Relaxed structures from a DFT study of a C dangling bond (backed by three Si) near the interface of SiO2 on the polar faces of 4H-SiC

They can include metastable forms and reference structures, such as a clean host or a free molecule. Learned potentials proposed many of the starting structures, and made any amorphous part.

A reaction's end (C91H8O63Si120), relaxed in r2SCAN:
282
Lattice="11.0972 0 0 -0.4268 11.089 0 -0.8096 0.6209 25.9901" pbc="T T T"
C 4.059 4.633 0.506
C 4.937 1.632 0.635
C 3.161 7.628 0.628
C 10.866 0.104 0.74
C 10 3.054 0.706
C 0.954 5.283 0.734
C 6.151 6.866 0.699
C 8.272 9.035 0.699
C 2.314 10.566 0.745
C 7.951 1.055 0.751
C 1.894 2.374 0.781
C 7.03 3.896 0.779
C 9.18 6.087 0.796
C 0.185 8.286 0.797
C 5.3 9.817 0.777
Si 3.58 2.876 1.206
Si 2.756 5.851 1.159
Si 5.725 5.132 1.297
Si 7.843 7.333 1.349
Si 4.87 8.088 1.33
Si 1.894 8.831 1.339
Si 7.024 10.319 1.275
Si 1.485 0.714 1.357
Si 6.578 2.183 1.361
Si 8.724 4.358 1.371
Si -0.225 6.585 1.433
Si 9.988 9.499 1.37
Si 4.027 11.048 1.35
Si 9.667 1.33 1.454
Si 0.78 3.555 1.475
C 2.749 5.84 3.123
C 6.595 2.156 3.241
C 3.64 2.902 3.175
C 8.745 4.357 3.241
C 5.73 5.115 3.197
C 7.876 7.322 3.23
C 4.877 8.075 3.215
C 1.905 8.805 3.229
C 7.034 10.316 3.19
C 4.035 11.038 3.235
C 1.469 0.654 3.264
C 9.613 1.4 3.292
C 0.618 3.616 3.308
C -0.224 6.575 3.285
C 10.002 9.524 3.252
Si 2.365 4.122 3.839
Si 7.438 5.597 3.848
Si 4.449 6.343 3.822
Si 1.499 7.074 3.848
Si 6.59 8.573 3.836
Si 6.167 0.432 3.859
Si 3.184 1.183 3.853
Si 0.223 1.883 3.923
Si 8.303 2.633 3.876
Si 5.311 3.389 3.852
Si 10.445 4.853 3.899
Si 9.582 7.81 3.885
Si 3.605 9.311 3.862
Si 0.623 10.028 3.881
Si 8.73 10.757 3.884
C 2.349 4.127 5.746
C 7.447 5.596 5.742
C 4.456 6.345 5.729
C 1.495 7.073 5.747
C 6.592 8.567 5.736
C 6.171 0.419 5.753
C 3.187 1.173 5.762
C 0.202 1.895 5.797
C 8.304 2.634 5.76
C 5.32 3.384 5.753
C 10.441 4.854 5.775
C 9.586 7.811 5.768
C 3.609 9.305 5.759
C 0.623 10.026 5.778
C 8.728 10.762 5.769
Si 1.485 0.667 6.405
Si 9.582 1.398 6.388
Si 6.591 2.14 6.378
Si 3.619 2.892 6.392
Si 0.641 3.63 6.383
Si 8.729 4.362 6.375
Si 5.733 5.113 6.364
Si 2.765 5.847 6.388
Si -0.215 6.582 6.375
Si 7.867 7.329 6.363
Si 4.886 8.069 6.372
Si 1.909 8.798 6.392
Si 10.013 9.535 6.399
Si 7.018 10.281 6.393
Si 4.038 11.028 6.392
C 5.73 5.115 8.249
C 7.864 7.334 8.241
C 1.481 0.672 8.296
C 9.579 1.394 8.261
C 6.586 2.129 8.263
C 3.617 2.888 8.292
C 0.646 3.63 8.263
C 8.732 4.359 8.253
C 2.762 5.845 8.286
C -0.211 6.585 8.252
C 4.889 8.067 8.269
C 1.91 8.799 8.284
C 10.012 9.539 8.284
C 7.018 10.283 8.287
C 4.038 11.023 8.29
Si 6.995 3.86 8.845
Si 9.164 6.116 8.834
Si 7.877 0.92 8.921
Si 4.886 1.654 8.944
Si 1.913 2.403 8.931
Si 10.041 3.109 8.857
Si 4.037 4.611 8.924
Si 1.055 5.349 8.917
Si 6.167 6.834 8.895
Si 3.191 7.569 8.924
Si 0.2 8.305 8.907
Si 8.299 9.049 8.908
Si 5.312 9.787 8.926
Si 2.334 10.525 8.921
Si -0.662 11.269 8.914
C 10.053 3.097 10.72
C 6.986 3.85 10.697
C 9.163 6.121 10.684
C 7.88 0.924 10.833
C 1.909 2.412 10.838
C 4.04 4.612 10.833
C 1.053 5.345 10.828
C 6.168 6.832 10.794
C 3.195 7.57 10.831
C 0.195 8.298 10.799
C 8.297 9.047 10.805
C 5.312 9.786 10.832
C 2.329 10.526 10.811
C -0.666 11.277 10.807
C 4.883 1.652 10.875
Si 8.734 4.356 11.115
Si 1.474 0.677 11.42
Si 5.773 5.095 11.402
Si -0.256 6.564 11.409
Si 7.884 7.301 11.4
Si 1.898 8.802 11.43
Si 10.015 9.545 11.408
Si 9.589 1.428 11.463
Si 6.608 2.165 11.461
Si 3.603 2.903 11.509
Si 0.606 3.624 11.467
Si 2.766 5.846 11.466
Si 4.904 8.062 11.474
Si 7.022 10.281 11.451
Si 4.023 10.999 11.487
C 8.74 4.34 12.84
C 1.478 0.678 13.278
C 5.817 5.081 13.284
C -0.284 6.536 13.312
C 7.902 7.273 13.299
C 1.879 8.798 13.305
C 10.017 9.56 13.279
C 7.022 10.28 13.341
C 9.586 1.454 13.444
C 6.621 2.176 13.396
C 0.566 3.627 13.423
C 2.784 5.86 13.374
C 4.92 8.055 13.419
C 4.02 10.981 13.409
C 3.584 2.921 13.474
Si 7.638 5.439 13.815
Si 8.357 2.88 13.898
Si 10.197 4.795 13.868
Si 4.555 6.299 13.938
Si 1.422 7.074 13.911
Si 9.597 7.817 13.864
Si 0.619 10.046 13.9
Si 8.73 10.779 13.945
Si 6.168 0.427 13.975
Si 3.165 1.147 13.975
Si 0.228 1.875 14.007
Si 5.349 3.412 13.976
Si 6.663 8.528 13.979
Si 3.557 9.217 14.044
Si 2.248 4.195 14.056
C 8.72 4.409 15.165
H 1.26 7.149 15.358
O 9.54 7.95 15.496
O 0.672 10.213 15.548
O 6.046 0.426 15.591
O 2.962 1.026 15.608
O 5.511 3.621 15.61
O 4.792 6.161 15.569
O 6.99 8.566 15.613
O 8.735 10.524 15.579
O 0.434 1.661 15.67
O 1.996 4.476 15.675
O 3.327 8.941 15.662
Si 8.488 9.012 16.148
Si 1.535 0.545 16.237
H 8.7 4.449 16.251
Si 5.187 4.91 16.536
H 10.402 1.748 17.094
Si 2.4 5.127 17.113
O 2.441 6.743 17.108
Si 3.083 8.238 17.12
Si 6.22 0.737 17.152
O 7.444 1.778 17.308
O 3.882 4.564 17.426
O 6.277 5.276 17.667
O 8.757 8.962 17.716
O 4.885 1.436 17.765
O 4.55 8.164 17.784
O 1.227 11.5 17.839
O 6.089 10.394 17.868
O 10.013 1.521 17.951
O 2.1 9.101 18.077
O 1.503 4.574 18.341
Si 8.601 2.143 18.377
O 8.717 3.764 18.515
Si 5.582 9.056 18.635
O 8.949 6.474 18.691
Si 8.393 7.98 18.944
Si 1.481 10.319 18.95
O 6.782 8.057 19.054
Si 4.561 2.201 19.162
O 2.999 2.593 19.289
Si 5.885 5.027 19.262
O 5.499 3.469 19.421
Si 8.702 5.07 19.476
Si 1.885 3.691 19.662
H 4.833 5.918 19.74
O 0.065 10.003 19.653
O 8.151 1.432 19.763
O 4.843 9.543 19.972
O 7.233 5.224 20.141
O 0.529 2.98 20.193
O 2.502 10.661 20.183
O 4.966 1.151 20.315
O 9.054 8.57 20.283
O 9.807 4.863 20.63
Si 4.056 10.748 20.68
Si 10.093 9.681 20.821
O 2.429 4.636 20.892
Si 8.664 1.154 21.264
Si -0.518 3.592 21.281
O 9.251 10.976 21.307
O 9.51 2.471 21.708
O 1.048 6.686 21.76
O -0.231 9.017 22.084
O 7.349 0.924 22.2
Si 1.641 5.231 22.187
O 4.533 10.627 22.226
O 0.39 4.209 22.494
Si 0.189 7.624 22.76
Si 5.619 11.515 23.057
O 9.949 6.779 23.187
O 2.515 5.492 23.521
O 5.208 1.576 23.781
O 8.746 4.463 24.095
O 1.119 7.881 24.068
O 4.145 3.709 24.228
O 2.648 1.573 24.324
O 9.608 1.982 24.274
O 5.061 6.003 24.308
O 3.914 8.198 24.271
O 6.65 8.262 24.271
O 2.326 10.107 24.32
O 8.722 10.338 24.333
O 6.177 10.683 24.315
O -0.011 11.301 24.296
Si 9.54 5.885 24.454
Si 3.669 5.17 24.617
Si 4.08 2.206 24.735
Si 5.298 7.524 24.819
Si 2.415 8.563 24.769
Si 7.311 9.67 24.835
Si 8.622 3.068 24.94
Si 1.485 11.351 24.892
Si 9.621 11.617 24.871
O 7.293 2.163 25.321
O -0.174 5.617 25.307
O 8.514 6.786 25.333
H 6.226 4.509 25.674
H -0.643 8.862 25.692
H 4.458 10.447 25.674
H 10 3.972 25.986

A reaction's end (C91H8O63Si120), relaxed in r2SCAN:
282
Lattice="11.0972 0 0 -0.4268 11.089 0 -0.8096 0.6209 25.9901" pbc="T T T"
H 0.445 0.826 0.347
C 4.061 4.634 0.509
C 4.922 1.632 0.638
C 3.168 7.619 0.633
C 10.722 0.12 0.654
C 7.922 1.045 0.733
C 0.972 5.284 0.719
C 6.158 6.862 0.696
C 8.291 9.033 0.676
C 1.905 2.367 0.784
C 10.017 3.039 0.763
C 7.032 3.891 0.773
C 9.186 6.066 0.804
C 0.202 8.282 0.791
C 5.312 9.804 0.779
C 2.333 10.552 0.774
Si 3.589 2.891 1.208
Si 2.751 5.841 1.169
Si 6.572 2.183 1.344
Si 5.735 5.126 1.293
Si 7.857 7.32 1.342
Si 4.877 8.077 1.332
Si 7.036 10.319 1.264
Si 0.647 3.532 1.351
Si 8.744 4.314 1.379
Si -0.216 6.57 1.43
Si 1.907 8.81 1.355
Si 10.008 9.483 1.35
Si 4.063 11.041 1.36
Si 1.722 0.77 1.503
Si 9.573 1.393 1.491
C 2.754 5.838 3.126
C 6.597 2.153 3.235
C 3.642 2.903 3.176
C 5.735 5.114 3.195
C 7.881 7.322 3.225
C 4.882 8.07 3.216
C 1.912 8.799 3.239
C 10.013 9.53 3.232
C 7.041 10.309 3.185
C 4.045 11.035 3.243
C 1.477 0.65 3.31
C 9.607 1.387 3.321
C 0.617 3.614 3.257
C 8.741 4.356 3.255
C -0.217 6.572 3.284
Si 5.316 3.391 3.85
Si 2.345 4.117 3.818
Si 7.444 5.595 3.848
Si 4.452 6.337 3.823
Si 6.596 8.569 3.833
Si 6.181 0.43 3.861
Si 3.216 1.192 3.885
Si 0.213 1.908 3.919
Si 8.3 2.636 3.888
Si 10.451 4.841 3.887
Si 1.503 7.063 3.852
Si 9.588 7.806 3.876
Si 3.615 9.305 3.869
Si 0.627 10.01 3.892
Si 8.732 10.751 3.89
C 2.348 4.124 5.737
C 7.449 5.598 5.743
C 4.459 6.342 5.73
C 1.498 7.071 5.749
C 6.595 8.566 5.734
C 6.178 0.418 5.755
C 3.194 1.173 5.776
C 0.204 1.897 5.795
C 8.303 2.632 5.769
C 5.324 3.383 5.753
C 10.446 4.852 5.77
C 9.59 7.812 5.762
C 3.613 9.304 5.763
C 0.625 10.023 5.782
C 8.732 10.754 5.773
Si 1.485 0.668 6.407
Si 9.584 1.396 6.387
Si 6.593 2.14 6.383
Si 3.621 2.898 6.394
Si 0.644 3.631 6.383
Si 8.733 4.363 6.374
Si 5.737 5.113 6.365
Si 2.768 5.842 6.385
Si -0.212 6.579 6.372
Si 7.871 7.329 6.362
Si 4.89 8.065 6.374
Si 1.913 8.794 6.395
Si 10.014 9.531 6.403
Si 7.022 10.277 6.396
Si 4.047 11.024 6.399
C 5.733 5.115 8.25
C -0.209 6.585 8.25
C 7.868 7.335 8.24
C 1.484 0.672 8.296
C 9.581 1.393 8.261
C 6.588 2.129 8.266
C 3.619 2.889 8.293
C 0.648 3.631 8.263
C 8.735 4.36 8.253
C 2.764 5.844 8.285
C 4.892 8.066 8.27
C 1.913 8.799 8.285
C 10.015 9.538 8.287
C 7.021 10.282 8.289
C 4.041 11.023 8.294
Si 6.997 3.861 8.845
Si 9.167 6.117 8.833
Si 7.879 0.92 8.922
Si 4.888 1.655 8.946
Si 1.914 2.405 8.931
Si 10.043 3.109 8.857
Si 4.039 4.613 8.925
Si 1.057 5.35 8.916
Si 6.17 6.834 8.895
Si 3.194 7.568 8.923
Si 0.202 8.303 8.908
Si 8.301 9.048 8.91
Si 5.315 9.786 8.928
Si 2.336 10.525 8.922
Si -0.66 11.269 8.915
C 10.054 3.099 10.719
C 6.988 3.852 10.697
C 9.165 6.123 10.684
C 7.882 0.925 10.834
C 1.911 2.413 10.838
C 4.042 4.613 10.833
C 1.055 5.347 10.827
C 6.17 6.833 10.794
C 3.197 7.571 10.83
C 0.197 8.299 10.799
C 8.299 9.048 10.806
C 5.314 9.787 10.833
C 2.33 10.527 10.81
C -0.665 11.278 10.807
C 4.884 1.654 10.876
Si 8.735 4.358 11.115
Si 1.475 0.679 11.42
Si 5.775 5.096 11.402
Si -0.255 6.565 11.409
Si 7.885 7.303 11.401
Si 1.9 8.803 11.43
Si 10.017 9.546 11.408
Si 9.59 1.429 11.463
Si 6.609 2.167 11.462
Si 3.604 2.905 11.51
Si 0.607 3.626 11.466
Si 2.767 5.848 11.466
Si 4.905 8.063 11.475
Si 7.024 10.283 11.452
Si 4.025 11.001 11.488
C 8.741 4.343 12.84
C 1.479 0.681 13.277
C 5.818 5.084 13.284
C -0.284 6.538 13.313
C 7.903 7.275 13.299
C 1.88 8.8 13.305
C 10.018 9.563 13.278
C 7.023 10.283 13.341
C 9.587 1.457 13.442
C 6.622 2.18 13.396
C 0.567 3.63 13.421
C 2.785 5.863 13.373
C 4.921 8.058 13.419
C 4.02 10.983 13.409
C 3.585 2.924 13.473
Si 7.638 5.442 13.815
Si 8.357 2.883 13.898
Si 10.197 4.797 13.867
Si 4.556 6.302 13.938
Si 1.422 7.077 13.911
Si 9.598 7.82 13.865
Si 0.62 10.049 13.899
Si 8.731 10.783 13.944
Si 6.169 0.43 13.975
Si 3.166 1.15 13.974
Si 0.228 1.878 14.005
Si 5.349 3.416 13.976
Si 6.663 8.531 13.979
Si 3.558 9.22 14.044
Si 2.249 4.199 14.055
C 8.721 4.412 15.165
H 1.261 7.153 15.357
O 9.539 7.956 15.497
O 0.672 10.217 15.546
O 6.043 0.431 15.591
O 2.959 1.032 15.607
O 5.51 3.627 15.609
O 4.791 6.167 15.568
O 6.989 8.572 15.613
O 8.735 10.529 15.577
O 0.431 1.665 15.667
O 1.993 4.482 15.673
O 3.326 8.947 15.663
Si 8.486 9.019 16.147
Si 1.533 0.551 16.235
H 8.701 4.456 16.251
Si 5.184 4.916 16.536
H 10.398 1.761 17.101
Si 2.397 5.135 17.11
O 2.441 6.751 17.105
Si 3.075 8.249 17.122
Si 6.212 0.751 17.151
O 7.438 1.792 17.301
O 3.877 4.569 17.423
O 6.272 5.286 17.666
O 8.752 8.975 17.715
O 4.878 1.457 17.759
O 4.536 8.184 17.796
O 1.222 11.51 17.836
O 6.077 10.412 17.873
O 10.003 1.532 17.955
O 2.082 9.107 18.073
O 1.496 4.586 18.337
Si 8.59 2.154 18.377
O 8.706 3.775 18.521
Si 5.573 9.073 18.643
O 8.939 6.49 18.69
Si 8.384 7.995 18.944
Si 1.471 10.328 18.947
O 6.772 8.072 19.052
Si 4.551 2.219 19.157
O 2.989 2.607 19.288
Si 5.878 5.043 19.263
O 5.49 3.485 19.422
Si 8.695 5.086 19.477
O 0.053 10.022 19.65
Si 1.876 3.706 19.661
H 4.824 5.934 19.735
O 8.128 1.433 19.756
O 4.846 9.561 19.987
O 7.225 5.241 20.142
O 0.519 2.996 20.192
O 2.495 10.669 20.177
O 4.958 1.167 20.306
O 9.038 8.593 20.282
O 9.806 4.889 20.624
Si 4.046 10.767 20.68
Si 10.082 9.701 20.819
O 2.421 4.653 20.889
Si 8.645 1.171 21.258
Si -0.531 3.612 21.277
O 9.246 11.002 21.31
O 9.485 2.496 21.683
O 1.039 6.705 21.754
O -0.24 9.037 22.079
O 7.336 0.927 22.204
Si 1.631 5.25 22.182
O 4.503 10.665 22.233
O 0.384 4.223 22.488
Si 0.18 7.642 22.756
Si 5.607 11.527 23.067
O 9.948 6.799 23.193
O 2.504 5.515 23.518
O 5.216 1.577 23.833
O 8.828 4.458 24.093
O 1.122 7.916 24.051
O 9.667 1.986 24.226
O 4.089 3.698 24.216
O 8.68 10.283 24.23
O 2.619 1.563 24.331
O 5.047 5.985 24.309
O 3.913 8.193 24.272
O 6.642 8.225 24.259
O 6.151 10.653 24.306
O 2.338 10.117 24.362
O -0.043 11.233 24.359
Si 9.584 5.879 24.466
Si 3.648 5.166 24.614
Si 4.053 2.203 24.742
Si 9.534 11.571 24.75
Si 5.288 7.502 24.818
Si 2.417 8.561 24.774
Si 7.285 9.636 24.809
Si 1.467 11.344 24.914
Si 8.779 3.11 25.023
O 7.42 2.14 25.33
O -0.102 5.694 25.277
O 8.533 6.765 25.344
H 6.245 4.499 25.668
H -0.611 8.848 25.686
H 4.461 10.439 25.677

A reaction's end (C91H8O63Si120), relaxed in r2SCAN:
282
Lattice="11.0972 0 0 -0.4268 11.089 0 -0.8096 0.6209 25.9901" pbc="T T T"
C 4.06 4.637 0.497
C 4.93 1.644 0.635
C 1.008 5.533 0.618
C 3.191 7.662 0.621
C 7.942 1.041 0.734
C 1.916 2.332 0.73
C 6.156 6.868 0.696
C 8.273 9.034 0.702
C 2.331 10.566 0.745
C 10.841 0.131 0.758
C 9.99 3.031 0.782
C 7.042 3.896 0.772
C 9.19 6.078 0.805
C 0.18 8.368 0.791
C 5.307 9.828 0.779
Si 2.815 5.903 1.143
Si 3.578 2.88 1.209
Si 6.583 2.182 1.344
Si 5.738 5.129 1.289
Si 7.846 7.33 1.349
Si 4.888 8.104 1.33
Si 1.906 8.847 1.339
Si 7.027 10.324 1.27
Si 1.481 0.68 1.351
Si 0.589 3.213 1.411
Si 8.742 4.325 1.393
Si -0.257 6.702 1.413
Si 9.971 9.539 1.379
Si 4.036 11.057 1.352
Si 9.606 1.338 1.499
H 0.785 4.823 1.465
C 2.744 5.839 3.101
C 6.593 2.151 3.233
C 3.63 2.895 3.163
C 5.728 5.11 3.191
C 7.874 7.317 3.231
C 4.877 8.072 3.214
C 1.906 8.804 3.227
C 7.03 10.309 3.192
C 4.034 11.036 3.236
C 1.466 0.642 3.263
C 9.595 1.378 3.334
C 0.604 3.581 3.258
C 8.732 4.355 3.259
C -0.218 6.574 3.263
C 9.996 9.521 3.261
Si 5.306 3.384 3.842
Si 2.345 4.108 3.802
Si 4.447 6.337 3.816
Si 1.5 7.072 3.839
Si 6.589 8.569 3.837
Si 6.167 0.429 3.859
Si 3.179 1.176 3.851
Si 0.209 1.859 3.937
Si 8.294 2.628 3.89
Si 10.44 4.838 3.876
Si 7.433 5.593 3.852
Si 9.578 7.804 3.886
Si 3.607 9.309 3.861
Si 0.619 10.02 3.884
Si 8.719 10.743 3.905
C 5.314 3.379 5.745
C 2.339 4.121 5.721
C 7.441 5.593 5.744
C 4.451 6.339 5.723
C 1.492 7.069 5.738
C 6.589 8.562 5.737
C 6.169 0.415 5.754
C 3.182 1.168 5.759
C 0.198 1.888 5.804
C 8.297 2.629 5.77
C 10.443 4.848 5.758
C 9.584 7.802 5.768
C 3.606 9.301 5.758
C 0.619 10.02 5.78
C 8.721 10.749 5.784
Si 1.483 0.66 6.408
Si 9.575 1.39 6.393
Si 6.584 2.136 6.38
Si 3.611 2.889 6.382
Si 0.639 3.625 6.377
Si 8.727 4.359 6.371
Si 5.728 5.107 6.361
Si 2.76 5.838 6.377
Si -0.216 6.575 6.369
Si 7.863 7.324 6.364
Si 4.882 8.063 6.37
Si 1.907 8.793 6.39
Si 10.01 9.526 6.404
Si 7.012 10.275 6.399
Si 4.035 11.024 6.391
C 8.732 4.357 8.249
C 5.726 5.111 8.246
C -0.212 6.58 8.247
C 7.862 7.331 8.241
C 1.479 0.667 8.297
C 9.575 1.389 8.264
C 6.581 2.126 8.264
C 3.612 2.885 8.285
C 0.643 3.627 8.258
C 2.758 5.839 8.278
C 4.886 8.062 8.267
C 1.907 8.793 8.282
C 10.01 9.533 8.288
C 7.013 10.278 8.291
C 4.034 11.019 8.289
Si 6.992 3.857 8.842
Si 9.162 6.113 8.832
Si 7.872 0.916 8.923
Si 4.881 1.651 8.942
Si 1.909 2.4 8.928
Si 10.039 3.106 8.856
Si 4.033 4.607 8.92
Si 1.052 5.345 8.914
Si 6.163 6.83 8.894
Si 3.188 7.563 8.92
Si 0.198 8.299 8.907
Si 8.295 9.044 8.911
Si 5.307 9.782 8.927
Si 2.331 10.52 8.921
Si -0.665 11.264 8.915
C 10.051 3.095 10.718
C 6.985 3.848 10.694
C 9.162 6.119 10.682
C 7.877 0.922 10.834
C 1.907 2.409 10.836
C 4.037 4.609 10.829
C 1.051 5.342 10.825
C 6.166 6.829 10.792
C 3.192 7.566 10.828
C 0.193 8.294 10.799
C 8.295 9.044 10.806
C 5.309 9.783 10.832
C 2.326 10.523 10.81
C -0.669 11.273 10.807
C 4.879 1.65 10.873
Si 8.732 4.354 11.114
Si 1.472 0.674 11.419
Si 5.77 5.092 11.399
Si -0.258 6.561 11.409
Si 7.881 7.299 11.4
Si 1.896 8.798 11.43
Si 10.013 9.542 11.408
Si 9.586 1.425 11.463
Si 6.605 2.163 11.46
Si 3.6 2.901 11.508
Si 0.603 3.621 11.466
Si 2.764 5.843 11.464
Si 4.901 8.059 11.473
Si 7.019 10.278 11.451
Si 4.021 10.997 11.488
C 8.738 4.338 12.839
C 1.476 0.677 13.277
C 5.814 5.08 13.281
C -0.286 6.534 13.312
C 7.9 7.271 13.299
C 1.878 8.796 13.306
C 10.016 9.558 13.279
C 7.02 10.279 13.341
C 9.584 1.452 13.443
C 6.619 2.176 13.395
C 0.565 3.626 13.421
C 2.782 5.858 13.371
C 4.918 8.054 13.418
C 4.019 10.98 13.41
C 3.582 2.92 13.472
Si 7.635 5.438 13.814
Si 8.355 2.879 13.897
Si 10.194 4.793 13.867
Si 4.553 6.298 13.936
Si 1.42 7.072 13.911
Si 9.595 7.815 13.865
Si 0.618 10.045 13.9
Si 8.729 10.778 13.944
Si 6.168 0.427 13.976
Si 3.163 1.146 13.975
Si 0.226 1.873 14.006
Si 5.347 3.412 13.975
Si 6.661 8.527 13.979
Si 3.556 9.216 14.045
Si 2.247 4.195 14.055
C 8.718 4.407 15.164
H 1.26 7.146 15.358
O 9.537 7.95 15.497
O 0.671 10.213 15.548
O 6.053 0.431 15.593
O 2.959 1.027 15.607
O 5.51 3.623 15.608
O 4.791 6.163 15.567
O 6.988 8.567 15.614
O 8.734 10.524 15.578
O 0.432 1.661 15.668
O 1.995 4.48 15.673
O 3.328 8.942 15.664
Si 8.486 9.013 16.148
Si 1.533 0.546 16.237
H 8.698 4.447 16.25
Si 5.186 4.913 16.535
H 10.402 1.755 17.099
Si 2.4 5.132 17.111
O 2.445 6.749 17.109
Si 3.083 8.245 17.125
Si 6.219 0.749 17.154
O 7.447 1.786 17.315
O 3.881 4.567 17.424
O 6.277 5.283 17.663
O 8.756 8.969 17.716
O 4.883 1.459 17.753
O 4.547 8.177 17.795
O 1.226 11.505 17.838
O 6.078 10.408 17.878
O 10.014 1.53 17.957
O 2.097 9.107 18.078
O 1.5 4.58 18.337
Si 8.603 2.153 18.385
O 8.722 3.776 18.519
Si 5.579 9.068 18.648
O 8.95 6.487 18.697
Si 8.394 7.993 18.949
Si 1.483 10.327 18.952
O 6.782 8.071 19.06
Si 4.559 2.216 19.154
O 2.996 2.601 19.289
Si 5.886 5.041 19.26
O 5.493 3.485 19.421
Si 8.705 5.082 19.481
Si 1.885 3.703 19.661
H 4.835 5.937 19.734
O 0.069 10.012 19.659
O 8.155 1.446 19.773
O 4.848 9.552 19.991
O 7.233 5.236 20.14
O 0.53 2.996 20.2
O 2.507 10.674 20.18
O 4.976 1.163 20.298
O 9.054 8.586 20.287
O 9.809 4.88 20.636
Si 4.06 10.767 20.682
Si -1.002 9.695 20.827
O 2.435 4.656 20.882
Si 8.669 1.17 21.275
Si -0.516 3.61 21.29
O 9.259 10.993 21.312
O 9.513 2.489 21.714
O 1.061 6.712 21.756
O -0.23 9.032 22.091
O 7.354 0.931 22.208
Si 1.651 5.254 22.177
O 4.522 10.672 22.233
O 0.402 4.234 22.493
Si 0.207 7.644 22.766
Si 5.627 11.533 23.069
O 9.986 6.789 23.217
O 2.529 5.521 23.51
O 5.242 1.591 23.828
O 8.835 4.461 24.12
O 1.143 7.905 24.071
O 4.126 3.713 24.214
O 2.652 1.576 24.315
O 9.722 2.014 24.281
O 5.075 6.003 24.308
O 3.94 8.203 24.262
O 6.679 8.252 24.28
O 2.366 10.127 24.316
O 8.717 10.367 24.337
O 6.166 10.661 24.307
O -0.002 11.251 24.328
Si 9.58 5.879 24.476
Si 3.676 5.179 24.604
Si 4.079 2.215 24.737
Si 5.318 7.524 24.817
Si 2.446 8.583 24.761
Si 7.319 9.677 24.836
Si 1.5 11.351 24.891
Si 9.633 11.632 24.882
Si 8.789 3.1 25.037
O 7.428 2.141 25.33
O -0.125 5.63 25.345
O 8.55 6.785 25.347
H 6.257 4.503 25.667
H -0.652 8.937 25.686
H 4.466 10.456 25.676
